Relaxed point defects in SbIMgK2 (P4/nmm)

Each is one defect in a periodic cell, named by the atoms that it adds and removes. Nearby atoms may have rearranged, and its site needn't be the most stable one. Unless it was free, the lattice is the bulk crystal's, which may come from another functional.

One interstitial H atom (HI10K20Mg10Sb10, charge +1), loosely relaxed in r2SCAN:
51
Lattice="-4.885 -9.77 0 -9.77 4.885 0 4.885 0 -15.556" pbc="T T T"
Mg -3.665 -6.088 -15.529
Mg -1.225 -3.634 -15.545
Mg -3.648 -1.189 -15.542
Mg 1.21 -1.206 -15.537
Mg -6.105 1.229 -15.537
Mg -1.211 1.222 -15.528
Sb -8.554 -3.64 -14.148
Sb -3.66 -3.64 -13.899
Sb 1.219 -3.648 -13.904
Sb -3.663 1.213 -13.879
Sb 1.213 1.242 -13.879
K -6.097 -6.098 -12.786
K -1.227 -6.073 -12.776
K -6.105 -1.203 -12.78
K -1.216 -1.214 -12.758
K -6.125 3.659 -12.794
H -8.54 -3.409 -12.408
K -3.671 -8.538 -9.77
K 1.221 -3.657 -9.753
K -3.663 1.214 -9.765
K -3.657 -3.659 -9.743
K -8.556 -3.659 -9.474
I -6.12 -6.096 -9.4
I -1.215 -6.109 -9.389
I -6.114 -1.231 -9.399
I -1.215 -1.213 -9.378
I -6.101 3.673 -9.414
I -3.647 -8.541 -6.215
I -3.658 -3.649 -6.189
I -8.545 1.222 -6.199
I -3.654 1.234 -6.199
I -8.542 -3.657 -6.07
K -6.111 3.664 -5.866
K -6.085 -6.105 -5.825
K -1.226 -6.089 -5.805
K -6.09 -1.201 -5.838
K -1.208 -1.204 -5.846
K -3.659 -8.543 -2.827
K -3.662 -3.595 -2.808
K -8.539 1.209 -2.815
K -3.704 1.25 -2.814
K -8.517 -3.644 -2.74
Sb -11.006 -6.078 -1.593
Sb -6.108 -6.089 -1.631
Sb -10.989 -1.198 -1.637
Sb -6.098 -1.198 -1.613
Sb -1.208 -1.191 -1.601
Mg -3.666 -5.948 -0.079
Mg -6.263 -8.515 -0.047
Mg -10.849 -3.624 -0.047
Mg -8.549 3.507 -0.033

One interstitial H atom (HI20K40Mg20Sb20, charge -1), relaxed in r2SCAN:
101
Lattice="4.885 14.6551 0 14.6551 -4.885 0 4.885 4.885 -15.556" pbc="T T T"
Mg 18.32 10.993 -15.551
Mg 20.765 8.54 -15.537
Mg 8.548 10.958 -15.514
Mg 13.427 10.994 -15.541
Mg 10.989 13.436 -15.518
Mg 15.873 13.445 -15.535
Mg 8.551 15.879 -15.543
Mg 13.432 15.916 -15.508
Sb 6.058 6.108 -14.018
Sb 11.034 6.107 -14.021
Sb 15.875 1.225 -13.939
Sb 15.878 6.1 -13.942
Sb 20.756 6.093 -13.908
Sb 10.991 10.977 -13.895
Sb 15.874 10.987 -13.906
Sb 20.762 10.998 -13.907
Sb 10.987 15.895 -13.895
Sb 15.882 15.891 -13.906
K 18.329 3.637 -12.803
K 13.422 3.692 -12.802
K 13.418 8.512 -12.79
K 18.314 8.544 -12.782
K 8.543 13.419 -12.777
K 18.319 13.441 -12.781
K 13.434 13.452 -12.775
K 23.216 13.472 -12.785
K 8.554 3.906 -12.556
K 8.543 8.312 -12.554
H 8.544 6.111 -11.229
K 15.881 1.233 -9.784
K 6.429 6.112 -9.809
K 10.666 6.106 -9.816
K 15.867 6.101 -9.79
K 11.006 11.015 -9.775
K 15.828 10.965 -9.772
K 20.811 11.022 -9.767
K 10.976 15.862 -9.772
K 11.034 1.181 -9.749
K 6.069 11.039 -9.749
I 3.719 3.724 -9.371
I 13.406 3.69 -9.392
I 18.345 3.651 -9.396
I 13.374 8.493 -9.379
I 18.304 8.588 -9.361
I 18.335 13.393 -9.357
I 8.549 13.459 -9.355
I 13.438 13.419 -9.348
I 8.568 3.377 -9.081
I 8.53 8.84 -9.082
I 15.865 1.219 -6.189
I 10.966 6.104 -6.157
I 15.877 6.098 -6.191
I 15.863 10.978 -6.187
I 20.767 10.994 -6.165
I 6.079 1.2 -6.133
I 11.018 1.187 -6.14
I 6.127 6.115 -6.147
I 6.07 11.022 -6.124
I 11.014 11.01 -6.137
K 3.684 3.676 -5.776
K 13.411 3.673 -5.817
K 18.333 3.655 -5.817
K 13.411 8.534 -5.791
K 13.436 -1.236 -5.73
K 18.309 8.56 -5.735
K 8.547 13.421 -5.738
K 13.432 13.444 -5.734
K 8.546 3.646 -5.625
K 8.544 8.572 -5.632
K 11.005 1.233 -2.752
K 15.888 1.234 -2.771
K 15.881 6.087 -2.769
K 15.868 10.979 -2.774
K 1.224 1.218 -2.745
K 6.099 1.222 -2.726
K 6.093 6.125 -2.737
K 10.999 6.123 -2.749
K 6.101 10.98 -2.726
K 10.986 10.99 -2.738
Sb 8.557 -1.239 -1.672
Sb 13.427 -1.204 -1.676
Sb 3.663 3.678 -1.663
Sb 8.562 3.69 -1.658
Sb 18.301 8.527 -1.667
Sb 8.543 13.424 -1.66
Sb 13.442 3.672 -1.631
Sb 3.667 8.543 -1.605
Sb 13.428 8.543 -1.631
Sb 8.544 8.565 -1.601
Mg 13.428 -3.664 -0.052
Mg 8.553 1.222 -0.051
Mg 6.098 -1.218 -0.015
Mg 10.992 -1.224 -0.03
Mg 3.661 1.223 -0.015
Mg 13.442 1.221 -0.004
Mg 1.227 3.663 -0.015
Mg 6.096 3.665 -0.01
Mg 10.989 3.668 -0.004
Mg 15.88 8.546 -0.005
Mg 13.428 10.994 -0.001
Mg 6.11 13.437 -0.008

One interstitial H atom (HI20K40Mg20Sb20, atomic moments summing to 0.4 μB), relaxed in r2SCAN:
101
Lattice="4.885 14.6551 0 14.6551 -4.885 0 4.885 4.885 -15.556" pbc="T T T"
Mg 11.001 3.682 -15.538
Mg 15.884 3.687 -15.532
Mg 13.438 6.128 -15.534
Mg 18.314 6.123 -15.54
Mg 10.987 8.57 -15.529
Mg 15.876 8.564 -15.538
Mg 20.758 8.565 -15.548
Mg 8.55 11.009 -15.535
Mg 13.435 11.012 -15.534
Mg 18.316 11.008 -15.543
Mg 23.195 11.007 -15.538
Mg 10.992 13.451 -15.539
Mg 15.88 13.453 -15.54
Mg 20.754 13.45 -15.535
Mg 13.444 15.895 -15.538
Mg 18.324 15.897 -15.54
Sb 6.105 6.14 -13.969
Sb 15.884 1.242 -13.901
Sb 10.987 6.127 -13.901
Sb 15.882 6.126 -13.898
Sb 20.76 6.129 -13.923
Sb 10.989 11.013 -13.899
Sb 15.877 11.011 -13.904
Sb 20.757 11.009 -13.904
Sb 10.992 15.901 -13.91
Sb 15.883 15.898 -13.902
K 8.551 3.677 -12.771
K 13.44 3.682 -12.766
K 13.432 8.568 -12.768
K 18.32 8.561 -12.768
K 8.541 13.447 -12.768
K 18.314 13.45 -12.769
K 23.198 13.445 -12.772
K 13.434 13.453 -12.771
K 18.39 3.664 -12.705
K 8.477 8.55 -12.708
H 6.109 7.263 -12.114
K 15.885 11.031 -9.751
K 10.99 1.28 -9.747
K 15.878 1.268 -9.736
K 10.993 6.155 -9.735
K 15.869 6.165 -9.747
K 6.108 10.981 -9.735
K 20.765 11.042 -9.747
K 11.004 11.054 -9.75
K 10.99 15.925 -9.739
K 6.108 6.243 -9.64
I 3.676 3.723 -9.352
I 8.533 3.726 -9.351
I 13.436 3.709 -9.351
I 13.438 8.599 -9.351
I 18.336 8.584 -9.358
I 8.541 13.475 -9.355
I 13.446 13.485 -9.357
I 18.319 13.479 -9.355
I 18.252 3.742 -9.275
I 8.617 8.629 -9.278
I 6.108 1.257 -6.159
I 10.994 1.263 -6.159
I 15.873 1.253 -6.152
I 10.998 6.138 -6.151
I 15.872 6.156 -6.153
I 10.998 11.04 -6.153
I 15.88 11.024 -6.166
I 20.764 11.03 -6.166
I 6.109 6.155 -6.107
I 6.107 11.027 -6.148
K 13.432 -1.186 -5.738
K 3.668 3.704 -5.729
K 8.547 3.704 -5.729
K 13.439 3.701 -5.734
K 18.309 3.704 -5.702
K 8.558 8.588 -5.706
K 13.43 8.587 -5.736
K 18.321 8.583 -5.746
K 8.548 13.468 -5.743
K 13.439 13.471 -5.737
K 1.224 1.232 -2.757
K 6.123 1.242 -2.752
K 15.864 11.008 -2.757
K 10.99 1.24 -2.747
K 15.877 1.245 -2.748
K 6.11 6.124 -2.722
K 10.991 6.118 -2.74
K 15.867 6.116 -2.746
K 6.107 10.993 -2.75
K 11.002 11.004 -2.746
Sb 8.556 -1.199 -1.616
Sb 13.431 -1.2 -1.641
Sb 3.669 3.688 -1.635
Sb 8.546 3.685 -1.613
Sb 13.43 3.684 -1.625
Sb 3.666 8.572 -1.62
Sb 8.553 8.572 -1.616
Sb 13.435 8.57 -1.621
Sb 18.306 8.567 -1.628
Sb 8.561 13.453 -1.629
Mg 13.404 -3.636 -0.014
Mg 15.876 -1.167 -0.03
Mg 3.693 1.25 -0.012
Mg 6.106 13.408 -0.043
